Relaxed structures: TaNbAgS4

Sheets with different numbers of (0001) layers were taken from layered TaNbAgS4, stacked as in the bulk. Indices refer to the conventional cell of the ordered crystal (P3m1). Each sheet stands free in vacuum, and its atoms and in-plane lattice relaxed.

TaNbAgS4 (P3m1), relaxed in rVV10:
{"group": "P3m1", "cell": {"a": 3.399, "c": 13.559}, "sites": [["Ag", "1a", 0, 0, 0.9998], ["Nb", "1a", 0, 0, 0.7416], ["S", "1a", 0, 0, 0.1801], ["S", "1a", 0, 0, 0.4085], ["S", "1b", "1/3", "2/3", 0.6286], ["S", "1b", "1/3", "2/3", 0.8592], ["Ta", "1b", "1/3", "2/3", 0.2958]]}

TaNbAgS4 (P3m1), relaxed in r2SCAN+D3(BJ)-ATM:
{"group": "P3m1", "cell": {"a": 3.36, "c": 13.429}, "sites": [["Ag", "1a", 0, 0, 0.9986], ["Nb", "1a", 0, 0, 0.7447], ["S", "1a", 0, 0, 0.1778], ["S", "1a", 0, 0, 0.405], ["S", "1b", "1/3", "2/3", 0.6322], ["S", "1b", "1/3", "2/3", 0.862], ["Ta", "1b", "1/3", "2/3", 0.2932]]}

A sheet of TaNbAgS4 (P3m1), 1 layer, relaxed in r2SCAN+D3(BJ):
7
Lattice="3.3587 0 0 -1.6794 2.9087 0 0 0 23.5794" pbc="T T F"
S 0 0 6.609
Ta 1.679 0.97 8.113
S 0 0 9.661
Ag 0 0 12.063
S 1.679 0.97 13.887
Nb 0 0 15.46
S 1.679 0.97 16.971

A sheet of TaNbAgS4 (P3m1), 1 layer, relaxed in rVV10:
7
Lattice="3.404 0 0 -1.702 2.948 0 0 0 23.5794" pbc="T T F"
S 0 0 6.513
Ta 1.702 0.983 8.038
S 0 0 9.606
Ag 0 0 12.05
S 1.702 0.983 13.947
Nb 0 0 15.541
S 1.702 0.983 17.068

A sheet of TaNbAgS4 (P3m1), 1 layer, relaxed in r2SCAN+D3(BJ)-ATM:
7
Lattice="3.3631 0 0 -1.6816 2.9126 0 0 0 23.5794" pbc="T T F"
S 0 0 6.606
Ta 1.682 0.971 8.108
S 0 0 9.656
Ag 0 0 12.063
S 1.682 0.971 13.891
Nb 0 0 15.465
S 1.682 0.971 16.974

A sheet of TaNbAgS4 (P3m1), 2 layers, relaxed in r2SCAN+D3(BJ):
14
Lattice="3.3561 0 0 -1.6781 2.9065 0 0 0 37.1383" pbc="T T F"
S 0 0 6.71
Ta 1.678 0.969 8.215
S 0 0 9.763
Ag 0 0 12.165
S 1.678 0.969 13.99
Nb 0 0 15.563
S 1.678 0.969 17.072
S 0 0 20.065
Ta 1.678 0.969 21.569
S 0 0 23.117
Ag 0 0 25.518
S 1.678 0.969 27.344
Nb 0 0 28.918
S 1.678 0.969 30.43

A sheet of TaNbAgS4 (P3m1), 2 layers, relaxed in rVV10:
14
Lattice="3.4021 0 0 -1.7011 2.9463 0 0 0 37.1383" pbc="T T F"
S 0 0 6.516
Ta 1.701 0.982 8.042
S 0 0 9.61
Ag 0 0 12.053
S 1.701 0.982 13.955
Nb 0 0 15.548
S 1.701 0.982 17.077
S 0 0 20.063
Ta 1.701 0.982 21.59
S 0 0 23.158
Ag 0 0 25.602
S 1.701 0.982 27.503
Nb 0 0 29.097
S 1.701 0.982 30.625

A sheet of TaNbAgS4 (P3m1), 2 layers, relaxed in r2SCAN+D3(BJ)-ATM:
14
Lattice="3.362 0 0 -1.681 2.9116 0 0 0 37.1383" pbc="T T F"
S 0 0 6.681
Ta 1.681 0.971 8.184
S 0 0 9.732
Ag 0 0 12.139
S 1.681 0.971 13.968
Nb 0 0 15.542
S 1.681 0.971 17.051
S 0 0 20.088
Ta 1.681 0.971 21.59
S 0 0 23.139
Ag 0 0 25.545
S 1.681 0.971 27.374
Nb 0 0 28.948
S 1.681 0.971 30.458
